Relaxed crystal structures

Ba2CaCoV2F14 (C2/c), relaxed in r2SCAN+U:
{"group": "C2/c", "cell": {"a": 13.726, "b": 5.357, "c": 14.858, "beta": 91.6}, "sites": [["Ba", "8f", 0.1916, 0.4565, 0.1198], ["Ca", "4e", 0, 0.943, 0.25], ["Co", "4a", 0, 0, 0], ["V", "8f", 0.1187, 0.4983, 0.3764], ["F", "8f", 0.0108, 0.41, 0.6579], ["F", "8f", 0.0567, 0.0874, 0.1206], ["F", "8f", 0.0838, 0.308, 0.4858], ["F", "8f", 0.1238, 0.2046, 0.9529], ["F", "8f", 0.1264, 0.2185, 0.2976], ["F", "8f", 0.1613, 0.2827, 0.7758], ["F", "8f", 0.2498, 0.45, 0.4165]]}

Ba2CaCoNb2F14 (C2/c), relaxed in r2SCAN+U:
{"group": "C2/c", "cell": {"a": 13.814, "b": 5.393, "c": 15.528, "beta": 90.95}, "sites": [["Ba", "8f", 0.1878, 0.423, 0.1284], ["Ca", "4e", 0, 0.9462, 0.25], ["Co", "4a", 0, 0, 0], ["Nb", "8f", 0.1196, 0.4834, 0.3795], ["F", "8f", 0.0144, 0.3988, 0.6609], ["F", "8f", 0.0394, 0.0981, 0.1188], ["F", "8f", 0.0851, 0.315, 0.4939], ["F", "8f", 0.128, 0.2016, 0.965], ["F", "8f", 0.1272, 0.2058, 0.2817], ["F", "8f", 0.1627, 0.3005, 0.7759], ["F", "8f", 0.2621, 0.4102, 0.3991]]}

Ba2SrCoV2F14 (C2/c), relaxed in r2SCAN+U:
{"group": "C2/c", "cell": {"a": 13.808, "b": 5.416, "c": 15.057, "beta": 92.43}, "sites": [["Ba", "8f", 0.1943, 0.4598, 0.1162], ["Sr", "4e", 0, 0.941, 0.25], ["Co", "4a", 0, 0, 0], ["V", "8f", 0.119, 0.494, 0.3787], ["F", "8f", 0.0117, 0.4412, 0.6594], ["F", "8f", 0.0661, 0.0812, 0.1159], ["F", "8f", 0.0809, 0.3112, 0.486], ["F", "8f", 0.1173, 0.1984, 0.9464], ["F", "8f", 0.1361, 0.2071, 0.3074], ["F", "8f", 0.1647, 0.3029, 0.7778], ["F", "8f", 0.2474, 0.4635, 0.4285]]}

Ba2MgCoV2F14 (C2/c), relaxed in r2SCAN+U:
{"group": "C2/c", "cell": {"a": 13.847, "b": 5.221, "c": 14.556, "beta": 90.23}, "sites": [["Ba", "8f", 0.1871, 0.4427, 0.1206], ["Mg", "4e", 0, 0.9795, 0.25], ["Co", "4a", 0, 0, 0], ["V", "8f", 0.1166, 0.5042, 0.3743], ["F", "8f", 0.0059, 0.3675, 0.6644], ["F", "8f", 0.0509, 0.087, 0.1259], ["F", "8f", 0.0767, 0.3275, 0.4837], ["F", "8f", 0.128, 0.1872, 0.956], ["F", "8f", 0.1124, 0.2038, 0.2901], ["F", "8f", 0.1725, 0.2986, 0.7765], ["F", "8f", 0.2459, 0.4271, 0.4116]]}

Ba2CaRhV2F14 (C2/c), relaxed in r2SCAN+U:
{"group": "C2/c", "cell": {"a": 13.857, "b": 5.396, "c": 14.994, "beta": 92.33}, "sites": [["Ba", "8f", 0.1895, 0.4416, 0.1239], ["Ca", "4e", 0, 0.9261, 0.25], ["Rh", "4a", 0, 0, 0], ["V", "8f", 0.1222, 0.486, 0.3757], ["F", "8f", 0.0072, 0.4152, 0.6544], ["F", "8f", 0.0571, 0.0803, 0.1228], ["F", "8f", 0.0878, 0.3016, 0.4857], ["F", "8f", 0.1417, 0.2319, 0.9544], ["F", "8f", 0.121, 0.2107, 0.2948], ["F", "8f", 0.1596, 0.2922, 0.7759], ["F", "8f", 0.2538, 0.4155, 0.404]]}

Ba2MgCoCr2F14 (C2/c), relaxed in r2SCAN+U:
{"group": "C2/c", "cell": {"a": 13.858, "b": 5.182, "c": 14.429, "beta": 90.51}, "sites": [["Ba", "8f", 0.1865, 0.4518, 0.12], ["Mg", "4e", 0, 0.9715, 0.25], ["Co", "4a", 0, 0, 0], ["Cr", "8f", 0.1173, 0.5104, 0.3737], ["F", "8f", 0.0064, 0.3688, 0.6631], ["F", "8f", 0.053, 0.0857, 0.127], ["F", "8f", 0.0772, 0.3256, 0.4819], ["F", "8f", 0.127, 0.1913, 0.9541], ["F", "8f", 0.1124, 0.2182, 0.2928], ["F", "8f", 0.1679, 0.2823, 0.7762], ["F", "8f", 0.2455, 0.4358, 0.4128]]}

Ba2CaCoCr2F14 (C2/c), relaxed in r2SCAN+U:
{"group": "C2/c", "cell": {"a": 13.752, "b": 5.307, "c": 14.795, "beta": 91.34}, "sites": [["Ba", "8f", 0.1914, 0.4553, 0.1193], ["Ca", "4e", 0, 0.9435, 0.25], ["Co", "4a", 0, 0, 0], ["Cr", "8f", 0.1189, 0.4997, 0.3768], ["F", "8f", 0.0106, 0.4155, 0.6582], ["F", "8f", 0.0591, 0.0799, 0.1197], ["F", "8f", 0.0832, 0.3138, 0.4819], ["F", "8f", 0.123, 0.2026, 0.9522], ["F", "8f", 0.1261, 0.2155, 0.2987], ["F", "8f", 0.1609, 0.2904, 0.7787], ["F", "8f", 0.2495, 0.4476, 0.4153]]}
